Relaxed structures from a DFT study of N2 adsorbed on Co/Si-terminated CoSi2(110)

They can include metastable forms and reference structures, such as a clean host or a free molecule. Learned potentials proposed many of the starting structures, and made any amorphous part.

A slab (Co30N2Si60), relaxed in rev-vdW-DF2 with the first 54 atoms held:
92
Lattice="11.3475 0 0 -3.7825 10.6985 0 0 0 25" pbc="T T F"
Co 0 0 6
Si 6.935 0.446 6
Si 9.456 1.337 6
Co 5.043 1.783 6
Si 0.63 2.229 6
Si 3.152 3.12 6
Co -1.261 3.566 6
Si 5.674 4.012 6
Si 8.195 4.904 6
Co 3.783 5.349 6
Si -0.63 5.795 6
Si 1.891 6.687 6
Co -2.522 7.132 6
Si 4.413 7.578 6
Si 6.935 8.47 6
Co 2.522 8.915 6
Si -1.891 9.361 6
Si 0.63 10.253 6
Si 1.261 0.446 7.891
Co 8.195 0.892 7.891
Si 3.783 1.337 7.891
Si 6.304 2.229 7.891
Co 1.891 2.675 7.891
Si 8.826 3.12 7.891
Si 0 4.012 7.891
Co 6.935 4.458 7.891
Si 2.522 4.904 7.891
Si 5.043 5.795 7.891
Co 0.63 6.241 7.891
Si 7.565 6.687 7.891
Si -1.261 7.578 7.891
Co 5.674 8.024 7.891
Si 1.261 8.47 7.891
Si 3.782 9.361 7.891
Co -0.63 9.807 7.891
Si 6.304 10.253 7.891
Co 0 0 9.783
Si 6.935 0.446 9.783
Si 9.456 1.337 9.783
Co 5.043 1.783 9.783
Si 0.63 2.229 9.783
Si 3.152 3.12 9.783
Co -1.261 3.566 9.783
Si 5.674 4.012 9.783
Si 8.195 4.904 9.783
Co 3.783 5.349 9.783
Si -0.63 5.795 9.783
Si 1.891 6.687 9.783
Co -2.522 7.132 9.783
Si 4.413 7.578 9.783
Si 6.935 8.47 9.783
Co 2.522 8.915 9.783
Si -1.891 9.361 9.783
Si 0.63 10.253 9.783
Co 8.196 0.866 11.628
Co 0.629 6.267 11.626
Co 5.649 8.03 11.613
Co -0.605 9.799 11.613
Si 1.267 0.415 11.694
Si 3.799 1.333 11.688
Si 6.308 2.221 11.681
Co 1.882 2.667 11.663
Si 8.835 3.098 11.686
Si -0.008 4.034 11.685
Co 6.945 4.465 11.668
Si 2.517 4.91 11.681
Si 5.026 5.8 11.688
Si 7.56 6.718 11.694
Si -1.277 7.587 11.707
Si 6.322 10.243 11.708
Si 1.309 8.489 11.77
Si 3.736 9.341 11.769
Si 0.586 2.182 13.501
Si 3.187 3.127 13.502
Co -1.259 3.565 13.54
Si 5.629 4.002 13.497
Si 8.251 4.953 13.498
Si 6.989 0.491 13.551
Si 9.447 1.314 13.569
Co 5.063 1.767 13.556
Co 3.761 5.366 13.556
Si -0.62 5.819 13.571
Si 1.835 6.641 13.551
Co -2.54 7.192 13.57
Si 4.481 7.573 13.566
Si 6.836 8.422 13.586
Si -1.792 9.411 13.584
Si 0.563 10.257 13.564
Co -3.763 10.641 13.57
Co 2.523 8.915 13.766
N 2.521 8.915 15.607
N 2.521 8.915 16.724

A slab (Co30N2Si60), relaxed in rev-vdW-DF2 with the first 54 atoms held:
92
Lattice="11.3475 0 0 -3.7825 10.6985 0 0 0 25" pbc="T T F"
Co 0 0 6
Si 6.935 0.446 6
Si 9.456 1.337 6
Co 5.043 1.783 6
Si 0.63 2.229 6
Si 3.152 3.12 6
Co -1.261 3.566 6
Si 5.674 4.012 6
Si 8.195 4.904 6
Co 3.783 5.349 6
Si -0.63 5.795 6
Si 1.891 6.687 6
Co -2.522 7.132 6
Si 4.413 7.578 6
Si 6.935 8.47 6
Co 2.522 8.915 6
Si -1.891 9.361 6
Si 0.63 10.253 6
Si 1.261 0.446 7.891
Co 8.195 0.892 7.891
Si 3.783 1.337 7.891
Si 6.304 2.229 7.891
Co 1.891 2.675 7.891
Si 8.826 3.12 7.891
Si 0 4.012 7.891
Co 6.935 4.458 7.891
Si 2.522 4.904 7.891
Si 5.043 5.795 7.891
Co 0.63 6.241 7.891
Si 7.565 6.687 7.891
Si -1.261 7.578 7.891
Co 5.674 8.024 7.891
Si 1.261 8.47 7.891
Si 3.782 9.361 7.891
Co -0.63 9.807 7.891
Si 6.304 10.253 7.891
Co 0 0 9.783
Si 6.935 0.446 9.783
Si 9.456 1.337 9.783
Co 5.043 1.783 9.783
Si 0.63 2.229 9.783
Si 3.152 3.12 9.783
Co -1.261 3.566 9.783
Si 5.674 4.012 9.783
Si 8.195 4.904 9.783
Co 3.783 5.349 9.783
Si -0.63 5.795 9.783
Si 1.891 6.687 9.783
Co -2.522 7.132 9.783
Si 4.413 7.578 9.783
Si 6.935 8.47 9.783
Co 2.522 8.915 9.783
Si -1.891 9.361 9.783
Si 0.63 10.253 9.783
Co 8.22 0.884 11.613
Co 1.892 2.649 11.627
Co 5.673 8.05 11.626
Co -0.656 9.814 11.614
Si 3.8 1.329 11.708
Si 6.31 2.198 11.694
Si 8.843 3.116 11.688
Si 0.004 4.005 11.681
Co 6.925 4.45 11.666
Si 2.53 4.882 11.686
Si 5.035 5.817 11.686
Co 0.64 6.248 11.665
Si 7.561 6.694 11.681
Si -1.277 7.583 11.688
Si 1.256 8.501 11.694
Si 3.765 9.37 11.708
Si 1.214 0.427 11.769
Si 6.351 10.272 11.77
Si 5.625 3.965 13.5
Si 8.235 4.912 13.501
Co 3.783 5.35 13.541
Si -0.669 5.788 13.502
Si 1.94 6.734 13.5
Si 7.034 0.495 13.586
Si 9.387 1.343 13.565
Co 5.063 1.726 13.571
Si 0.686 2.274 13.552
Si 3.143 3.097 13.569
Co -1.241 3.55 13.556
Co 8.806 7.149 13.555
Si 4.424 7.601 13.57
Si 6.879 8.423 13.552
Co 2.504 8.973 13.571
Si -1.824 9.357 13.566
Si 0.535 10.205 13.583
Co -0.001 0 13.766
N 7.552 10.694 15.607
N 7.545 10.692 16.724

A slab (Co30N2Si60), relaxed in rev-vdW-DF2 with the first 54 atoms held:
92
Lattice="11.3475 0 0 -3.7825 10.6985 0 0 0 25" pbc="T T F"
Co 0 0 6
Si 6.935 0.446 6
Si 9.456 1.337 6
Co 5.043 1.783 6
Si 0.63 2.229 6
Si 3.152 3.12 6
Co -1.261 3.566 6
Si 5.674 4.012 6
Si 8.195 4.904 6
Co 3.783 5.349 6
Si -0.63 5.795 6
Si 1.891 6.687 6
Co -2.522 7.132 6
Si 4.413 7.578 6
Si 6.935 8.47 6
Co 2.522 8.915 6
Si -1.891 9.361 6
Si 0.63 10.253 6
Si 1.261 0.446 7.891
Co 8.195 0.892 7.891
Si 3.783 1.337 7.891
Si 6.304 2.229 7.891
Co 1.891 2.675 7.891
Si 8.826 3.12 7.891
Si 0 4.012 7.891
Co 6.935 4.458 7.891
Si 2.522 4.904 7.891
Si 5.043 5.795 7.891
Co 0.63 6.241 7.891
Si 7.565 6.687 7.891
Si -1.261 7.578 7.891
Co 5.674 8.024 7.891
Si 1.261 8.47 7.891
Si 3.782 9.361 7.891
Co -0.63 9.807 7.891
Si 6.304 10.253 7.891
Co 0 0 9.783
Si 6.935 0.446 9.783
Si 9.456 1.337 9.783
Co 5.043 1.783 9.783
Si 0.63 2.229 9.783
Si 3.152 3.12 9.783
Co -1.261 3.566 9.783
Si 5.674 4.012 9.783
Si 8.195 4.904 9.783
Co 3.783 5.349 9.783
Si -0.63 5.795 9.783
Si 1.891 6.687 9.783
Co -2.522 7.132 9.783
Si 4.413 7.578 9.783
Si 6.935 8.47 9.783
Co 2.522 8.915 9.783
Si -1.891 9.361 9.783
Si 0.63 10.253 9.783
Co 8.172 0.901 11.614
Co 1.915 2.666 11.62
Co 6.933 4.433 11.62
Co 5.681 8.03 11.647
Co -0.629 9.83 11.634
Si 1.243 0.451 11.707
Si 8.84 3.115 11.706
Si 0.005 3.983 11.692
Si 2.54 4.897 11.688
Si 5.047 5.789 11.684
Co 0.623 6.236 11.679
Si 7.57 6.666 11.687
Si -1.273 7.599 11.686
Si 1.261 8.48 11.682
Si 3.771 9.366 11.687
Si 6.3 10.278 11.695
Si 3.829 1.356 11.767
Si 6.258 2.211 11.769
Si -0.702 5.75 13.486
Si 1.955 6.703 13.49
Co 8.816 7.132 13.543
Si 4.405 7.579 13.519
Si 6.948 8.499 13.515
Si 0.593 10.208 13.544
Co 11.331 0.041 13.57
Si 7.008 0.446 13.566
Si 9.371 1.292 13.581
Si 0.701 2.267 13.575
Si 3.086 3.129 13.56
Co 10.097 3.521 13.567
Si 5.738 4.06 13.557
Si 8.164 4.878 13.578
Co 3.806 5.333 13.557
Co 2.515 8.933 13.555
Si -1.893 9.372 13.558
Co 5.041 1.784 13.766
N 5.031 1.778 15.607
N 5.022 1.772 16.724
